Relaxed surfaces of Hf3N2 (P-3m1)

Miller indices refer to the conventional cell with roughly a = 3.2 Å, c = 7.8 Å. A slab's termination, or an adsorbate's site, needn't be the most stable one. Unless it was free, the lattice is the bulk crystal's, which may come from another functional.

A (10-12) slab (18 Hf and 12 N atoms), relaxed in r2SCAN:
30
Lattice="3.1704 0 0 0 9.6543 0 0 0 26.3588" pbc="T T F"
N 0 0.015 7.386
N 0 6.492 7.529
Hf 1.585 1.572 7.604
Hf 1.585 4.912 7.647
Hf 1.585 8.132 7.634
Hf 0 3.278 9.748
N 1.585 8.102 9.737
Hf 0 0.149 9.794
N 1.585 4.991 9.811
Hf 0 6.551 9.842
Hf 1.585 1.738 12.022
Hf 1.585 4.961 12.036
N 0 6.533 12.043
Hf 1.585 8.214 12.045
N 0 3.407 12.099
Hf 0 0.163 14.314
N 1.585 1.843 14.316
Hf 0 3.416 14.323
N 1.585 4.969 14.26
Hf 0 6.639 14.336
Hf 1.585 1.825 16.517
N 0 3.385 16.547
N 0 0.275 16.622
Hf 1.585 5.098 16.611
Hf 1.585 8.228 16.565
Hf 0 0.245 18.725
Hf 0 3.464 18.711
N 1.585 1.885 18.83
Hf 0 6.805 18.755
N 1.585 8.362 18.972

A (10-11) slab (18 Hf and 12 N atoms), relaxed in r2SCAN:
30
Lattice="3.1704 0 0 1.5852 8.4017 0 0 0 29.6815" pbc="T T F"
N 3.171 1.441 8.364
Hf 1.585 2.913 8.354
N 1.585 6.827 8.838
Hf 3.171 8.366 8.764
Hf 3.17 5.367 9.131
Hf 3.17 1.759 10.716
N 1.585 0.195 10.887
Hf 1.585 7.112 11.18
N 3.171 5.595 11.352
Hf 1.585 4.043 11.572
Hf 1.585 0.522 13.118
N 1.585 7.379 13.402
Hf 3.17 5.866 13.607
N 1.585 4.36 13.827
Hf 3.17 2.818 14.068
Hf 1.585 7.705 15.614
N 3.17 6.162 15.855
Hf 1.585 4.656 16.075
N 3.17 3.143 16.28
Hf 1.585 1.599 16.564
Hf 3.17 6.479 18.109
N 1.585 4.927 18.33
Hf 3.17 3.411 18.501
N 1.585 1.925 18.794
Hf 3.17 0.362 18.966
Hf 1.585 5.156 20.551
N 3.17 3.696 20.844
Hf 1.585 2.157 20.917
N 3.17 0.68 21.318
Hf 3.17 7.61 21.328

A (10-13) slab (18 Hf and 12 N atoms), relaxed in r2SCAN:
30
Lattice="3.1704 0 0 1.5852 11.4411 0 0 0 25.8487" pbc="T T F"
Hf 3.17 2.452 7.681
N 1.585 3.989 7.868
Hf 3.17 5.557 8.3
N 1.585 7.097 8.355
Hf 3.17 8.555 8.875
Hf 1.585 0.34 9.405
N 3.17 2.007 9.76
Hf 1.585 3.541 10.144
N 3.17 5.094 10.345
Hf 1.585 6.739 10.745
Hf 1.585 9.861 11.27
N 1.585 0.021 11.702
Hf 3.17 1.553 11.956
N 1.585 3.082 12.305
Hf 3.17 4.722 12.591
Hf 3.17 7.857 13.258
N 1.585 9.497 13.544
Hf 3.17 11.027 13.893
N 3.17 1.118 14.147
Hf 1.585 2.719 14.579
Hf 1.585 5.84 15.104
N 3.17 7.485 15.503
Hf 1.585 9.039 15.705
N 3.17 10.572 16.088
Hf 3.17 0.798 16.444
Hf 3.17 4.024 16.974
N 1.585 5.482 17.493
Hf 3.17 7.023 17.549
N 1.585 8.59 17.981
Hf 3.17 10.128 18.168

A (10-14) slab (21 Hf and 14 N atoms), relaxed in r2SCAN:
35
Lattice="3.1704 0 0 0 13.5524 0 0 0 26.854" pbc="T T F"
Hf 0 1.702 7.708
N 1.585 3.21 8.095
Hf 0 4.684 8.754
N 1.585 6.2 9.027
Hf 1.585 12.976 9.094
N 0 0.946 9.723
Hf 0 7.577 9.745
Hf 1.585 2.422 10.276
N 0 3.935 10.715
Hf 0 10.685 10.742
Hf 1.585 5.514 11.35
N 1.585 12.233 11.294
Hf 0 0.18 11.803
N 1.585 1.652 12.342
Hf 1.585 8.504 12.297
Hf 0 3.246 12.88
N 0 10.06 12.938
Hf 1.585 11.53 13.427
N 0 12.999 13.916
Hf 0 6.261 13.974
N 1.585 7.855 14.512
Hf 1.585 1.003 14.557
Hf 0 9.327 15.051
Hf 1.585 3.993 15.504
N 1.585 10.827 15.56
N 0 5.572 16.139
Hf 0 12.375 16.112
Hf 1.585 7.085 16.578
Hf 0 1.93 17.109
N 0 8.561 17.131
N 1.585 3.307 17.827
Hf 1.585 10.083 17.76
Hf 0 4.823 18.1
N 1.585 6.297 18.759
Hf 0 7.805 19.146

A (11-25) slab (30 Hf and 20 N atoms), relaxed in r2SCAN:
50
Lattice="5.4913 0 0 2.7457 11.2193 0 0 0 25.7957" pbc="T T F"
Hf 1.593 1.724 7.582
N 3.444 11.066 7.662
Hf 2.633 9.113 8.001
N 1.743 7.007 8.114
Hf 6.458 5.046 8.317
Hf 4.488 0.746 8.714
N 6.429 9.878 8.79
Hf 5.552 7.892 9.111
N 4.656 5.785 9.17
Hf 3.703 3.726 9.325
Hf 4.61 10.874 9.671
N 3.625 8.809 9.829
Hf 2.834 6.749 10.057
N 1.843 4.749 10.266
Hf 0.926 2.602 10.42
Hf 7.327 9.771 10.936
N 6.431 7.648 10.99
Hf 5.508 5.625 11.271
N 4.582 3.618 11.425
Hf 3.657 1.514 11.599
Hf 4.575 8.629 11.958
N 3.663 6.504 12.103
Hf 2.745 4.499 12.318
N 1.815 2.486 12.541
Hf 0.919 0.392 12.713
Hf 7.318 7.488 13.083
N 6.422 5.394 13.255
Hf 5.492 3.381 13.478
N 4.574 1.376 13.692
Hf 6.408 10.47 13.838
Hf 4.58 6.366 14.197
N 3.655 4.263 14.371
Hf 2.729 2.255 14.524
N 1.806 0.232 14.806
Hf 3.656 9.328 14.86
Hf 1.82 5.278 15.376
N 0.903 3.131 15.529
Hf 5.403 1.131 15.739
N 7.358 10.291 15.967
Hf 6.373 8.225 16.124
Hf 4.533 4.154 16.471
N 3.581 2.095 16.626
Hf 5.431 11.207 16.685
N 4.553 9.221 17.005
Hf 3.749 7.134 17.082
Hf 1.779 2.834 17.479
N 1.003 0.873 17.682
Hf 2.858 9.986 17.795
N 2.047 8.033 18.133
Hf 6.644 6.156 18.214

A (10-15) slab (24 Hf and 16 N atoms), relaxed in r2SCAN:
40
Lattice="3.1704 0 0 1.5852 15.8593 0 0 0 27.4331" pbc="T T F"
Hf 3.17 1.147 7.728
N 1.585 2.599 8.256
Hf 3.17 14.593 8.874
Hf 3.17 4.002 9.056
N 1.585 5.481 9.489
N 3.17 0.192 9.644
Hf 3.17 6.777 10.339
Hf 1.585 12.193 10.265
Hf 1.585 1.597 10.359
N 3.17 3.061 10.93
N 3.17 13.622 11.007
Hf 1.585 15.066 11.64
Hf 1.585 4.556 11.724
Hf 3.17 9.748 11.655
N 1.585 0.615 12.332
N 1.585 11.26 12.343
Hf 3.17 2.152 13.019
Hf 1.585 7.439 12.973
Hf 3.17 12.686 13.03
N 1.585 14.11 13.653
N 3.17 8.922 13.78
Hf 3.17 5.021 14.414
Hf 1.585 10.347 14.403
Hf 3.17 15.593 14.46
N 1.585 6.558 15.101
N 3.17 11.773 15.09
Hf 1.585 2.617 15.709
Hf 3.17 7.967 15.793
Hf 1.585 13.285 15.778
N 1.585 9.411 16.426
N 3.17 4.112 16.503
Hf 3.17 0.397 17.094
Hf 1.585 5.576 17.074
Hf 3.17 10.84 17.168
N 3.17 6.981 17.789
N 1.585 1.692 17.944
Hf 3.17 3.172 18.377
Hf 1.585 8.44 18.559
N 1.585 4.575 19.177
Hf 3.17 6.026 19.705

A (0001) slab (6 Hf and 4 N atoms), relaxed in r2SCAN:
10
Lattice="3.1704 0 0 -1.5852 2.7457 0 0 0 28.3043" pbc="T T F"
Hf 1.585 0.915 7.545
N 0 1.83 8.894
Hf 0 0 10.168
N 1.585 0.915 11.438
Hf 0 1.83 12.869
Hf 1.585 0.915 15.436
N 0 1.83 16.866
Hf 0 0 18.137
N 1.585 0.915 19.411
Hf 0 1.83 20.76

A (10-16) slab (27 Hf and 18 N atoms), relaxed in r2SCAN:
45
Lattice="3.1704 0 0 0 18.2877 0 0 0 27.7795" pbc="T T F"
Hf 0 0.708 7.737
N 1.585 2.118 8.369
Hf 1.585 16.516 8.71
Hf 0 3.461 9.268
N 0 17.908 9.583
N 1.585 4.905 9.804
Hf 0 14.013 9.923
Hf 1.585 0.968 10.393
Hf 0 6.138 10.746
N 1.585 15.396 10.753
N 0 2.388 11.07
Hf 1.585 11.517 11.1
Hf 0 16.78 11.503
N 0 12.925 11.939
Hf 1.585 3.822 11.966
Hf 0 9.006 12.29
N 1.585 18.134 12.292
Hf 1.585 14.302 12.697
Hf 0 1.325 13.09
N 1.585 10.458 13.118
Hf 1.585 6.593 13.427
N 0 15.675 13.439
Hf 0 11.842 13.89
N 0 8.009 14.34
Hf 1.585 17.091 14.353
Hf 0 4.072 14.69
N 1.585 13.226 14.662
Hf 1.585 9.382 15.082
N 1.585 5.55 15.488
Hf 0 14.678 15.489
Hf 1.585 1.575 15.814
N 0 10.759 15.841
Hf 0 6.904 16.277
N 0 3.008 16.709
Hf 1.585 12.167 16.68
N 1.585 8.288 17.027
Hf 0 17.547 17.034
Hf 1.585 4.429 17.386
Hf 0 9.671 17.856
N 1.585 0.492 17.975
N 0 5.776 18.197
Hf 0 1.936 18.512
Hf 1.585 7.168 19.069
N 1.585 3.278 19.41
Hf 0 4.688 20.043

A (10-17) slab (30 Hf and 20 N atoms), relaxed in r2SCAN:
50
Lattice="3.1704 0 0 1.5852 20.7953 0 0 0 27.9951" pbc="T T F"
Hf 3.17 0.371 7.745
N 1.585 1.746 8.45
Hf 3.17 18.639 8.582
Hf 3.17 3.037 9.419
N 1.585 19.983 9.529
Hf 1.585 16.087 9.66
N 1.585 4.451 10.032
Hf 1.585 0.49 10.412
N 3.17 17.409 10.565
Hf 3.17 13.516 10.696
Hf 3.17 5.632 11.036
N 3.17 1.87 11.162
Hf 1.585 18.752 11.387
N 1.585 14.892 11.595
Hf 1.585 10.998 11.706
Hf 1.585 3.249 12.132
N 3.17 20.06 12.249
Hf 3.17 16.21 12.446
N 3.17 12.338 12.654
Hf 3.17 8.393 12.755
Hf 3.17 0.693 13.121
N 1.585 17.54 13.258
Hf 1.585 13.685 13.481
N 1.585 9.802 13.646
Hf 1.585 5.918 13.741
N 3.17 15.014 14.349
Hf 3.17 18.898 14.254
Hf 3.17 11.131 14.514
N 3.17 7.276 14.737
Hf 3.17 3.328 14.874
Hf 1.585 16.423 15.24
N 1.585 12.478 15.341
Hf 1.585 8.606 15.549
N 1.585 4.756 15.746
Hf 1.585 0.771 15.863
Hf 3.17 13.818 16.289
N 3.17 9.924 16.4
Hf 3.17 6.063 16.608
N 3.17 2.151 16.833
Hf 1.585 19.184 16.959
Hf 1.585 11.3 17.299
N 1.585 7.407 17.43
Hf 1.585 3.531 17.583
N 3.17 20.365 17.964
Hf 3.17 8.729 18.335
N 3.17 4.833 18.466
Hf 3.17 0.983 18.576
Hf 1.585 6.177 19.413
N 1.585 2.275 19.545
Hf 3.17 3.649 20.25

A (10-14) slab (42 Hf and 28 N atoms), relaxed in r2SCAN:
70
Lattice="3.1704 0 0 0 27.1049 0 0 0 26.2609" pbc="T T F"
Hf 0 0.227 7.68
N 1.585 1.701 7.907
Hf 1.585 21.876 8.158
Hf 1.585 8.332 8.262
Hf 0 16.936 8.378
N 1.585 15.765 8.623
N 0 23.403 8.574
Hf 0 3.045 8.66
N 0 9.794 8.657
Hf 1.585 24.902 9.051
Hf 1.585 11.292 9.278
N 0 12.795 9.559
Hf 0 19.697 9.601
N 0 26.415 9.583
Hf 0 6.054 9.719
Hf 1.585 14.258 10.053
Hf 1.585 0.89 10.188
N 1.585 21.237 10.182
N 1.585 7.635 10.281
Hf 0 22.729 10.759
Hf 0 9.094 10.877
Hf 1.585 17.423 11.107
Hf 1.585 3.867 11.247
N 1.585 24.221 11.151
N 1.585 10.606 11.26
Hf 0 25.741 11.746
N 0 18.944 11.774
N 0 5.4 11.915
Hf 0 12.131 11.868
Hf 1.585 20.462 12.278
Hf 1.585 6.875 12.397
Hf 0 15.148 12.752
N 0 21.925 12.817
Hf 0 1.592 12.87
N 0 8.35 12.971
N 1.585 16.732 13.29
N 1.585 3.158 13.443
Hf 1.585 23.49 13.391
Hf 1.585 9.934 13.509
Hf 0 18.207 13.864
Hf 0 4.62 13.983
N 1.585 19.682 14.346
Hf 1.585 12.952 14.392
N 1.585 6.138 14.487
Hf 1.585 26.446 14.515
N 0 14.476 15.001
Hf 0 21.215 15.014
N 0 0.861 15.11
Hf 0 7.659 15.153
Hf 1.585 15.988 15.384
Hf 1.585 2.353 15.502
N 0 17.447 15.98
N 0 3.845 16.079
Hf 0 24.192 16.072
Hf 0 10.824 16.208
Hf 1.585 19.028 16.542
Hf 1.585 5.386 16.66
N 1.585 12.287 16.702
N 1.585 25.772 16.678
Hf 0 13.79 16.983
Hf 0 0.18 17.21
N 0 9.317 17.638
N 1.585 15.288 17.604
Hf 1.585 22.037 17.601
N 1.585 1.679 17.687
Hf 1.585 8.146 17.883
Hf 0 16.751 17.999
Hf 0 3.206 18.103
N 0 23.381 18.354
Hf 1.585 24.855 18.581
